Relaxed crystal structures

Ga2GeTe (P-4m2), relaxed in r2SCAN+rVV10:
{"group": "P-4m2", "cell": {"a": 4.205, "c": 5.908}, "sites": [["Ge", "1a", 0, 0, 0], ["Te", "1c", 0.5, 0.5, 0.5], ["Ga", "2g", 0, 0.5, 0.2081]]}

GaSiTe (R-3m), relaxed in r2SCAN+rVV10:
{"group": "R-3m", "cell": {"a": 3.982, "c": 34.869}, "sites": [["Ga", "6c", 0, 0, 0.2455], ["Si", "6c", 0, 0, 0.177], ["Te", "6c", 0, 0, 0.3841]]}

Mg2Ga2Te5 (P-3m1), relaxed in r2SCAN+rVV10:
{"group": "P-3m1", "cell": {"a": 4.216, "c": 17.342}, "sites": [["Mg", "2d", "1/3", "2/3", 0.1], ["Ga", "2d", "1/3", "2/3", 0.6683], ["Te", "1a", 0, 0, 0], ["Te", "2d", "1/3", "2/3", 0.3998], ["Te", "2d", "1/3", "2/3", 0.814]]}
